Relaxed crystal structures

Ag2HgAl2Se5 (Cm), relaxed in r2SCAN:
{"group": "Im", "cell": {"a": 20.55, "b": 4.011, "c": 6.205, "beta": 90.26}, "sites": [["Hg", "2a", 0, 0, 0.01], ["Ag", "2a", 0.2099, 0, 0.02], ["Ag", "2a", 0.4104, 0, 0.0254], ["Al", "2a", 0.6159, 0, 0.018], ["Al", "2a", 0.8084, 0, 0.0138], ["Se", "2a", 0.1093, 0, 0.2915], ["Se", "2a", 0.3101, 0, 0.2904], ["Se", "2a", 0.5213, 0, 0.2382], ["Se", "2a", 0.7121, 0, 0.2343], ["Se", "2a", 0.899, 0, 0.2515]]}

AgAlSe2 (P-4m2), relaxed in r2SCAN:
{"group": "P-4m2", "cell": {"a": 3.94, "c": 6.335}, "sites": [["Al", "1a", 0, 0, 0], ["Ag", "1c", 0.5, 0.5, 0.5], ["Se", "2g", 0, 0.5, 0.2201]]}

AlSe (Pnnm), relaxed in r2SCAN:
{"group": "Pnnm", "cell": {"a": 5.904, "b": 9.452, "c": 3.823}, "sites": [["Al", "4g", 0.0747, 0.1285, 0], ["Se", "4g", 0.8223, 0.3342, 0]]}

AuAlSe2 (Ibam), relaxed in r2SCAN:
{"group": "Ibam", "cell": {"a": 6.605, "b": 9.91, "c": 6.221}, "sites": [["Al", "4a", 0, 0, 0.25], ["Au", "4d", 0.5, 0, 0], ["Se", "8j", 0.1911, 0.1372, 0]]}

Ag2HgAl2Se5 (C2), relaxed in r2SCAN:
{"group": "I2", "cell": {"a": 9.517, "b": 5.958, "c": 9.008, "beta": 91.97}, "sites": [["Hg", "2a", 0, 0, 0], ["Ag", "4c", 0.4189, 0.0467, 0.1853], ["Al", "4c", 0.801, 0.069, 0.3995], ["Se", "2b", 0.5, 0.3613, 0], ["Se", "4c", 0.8738, 0.3022, 0.1956], ["Se", "4c", 0.2847, 0.2726, 0.3985]]}

AgAuAl2Se4 (I-4), relaxed in r2SCAN:
{"group": "I-4", "cell": {"a": 5.948, "c": 11.039}, "sites": [["Au", "2a", 0, 0, 0], ["Ag", "2c", 0, 0.5, 0.25], ["Al", "2b", 0, 0, 0.5], ["Al", "2d", 0, 0.5, 0.75], ["Se", "8g", 0.2844, 0.2488, 0.1244]]}

AuAlSe2 (Cc), relaxed in r2SCAN:
{"group": "Cc", "cell": {"a": 8.952, "b": 9.262, "c": 6.448, "beta": 132.46}, "sites": [["Au", "4a", 0, 0.0027, 0], ["Al", "4a", 0.1131, 0.383, 0.4993], ["Se", "4a", 0.1697, 0.3744, 0.1831], ["Se", "4a", 0.2735, 0.1714, 0.8014]]}
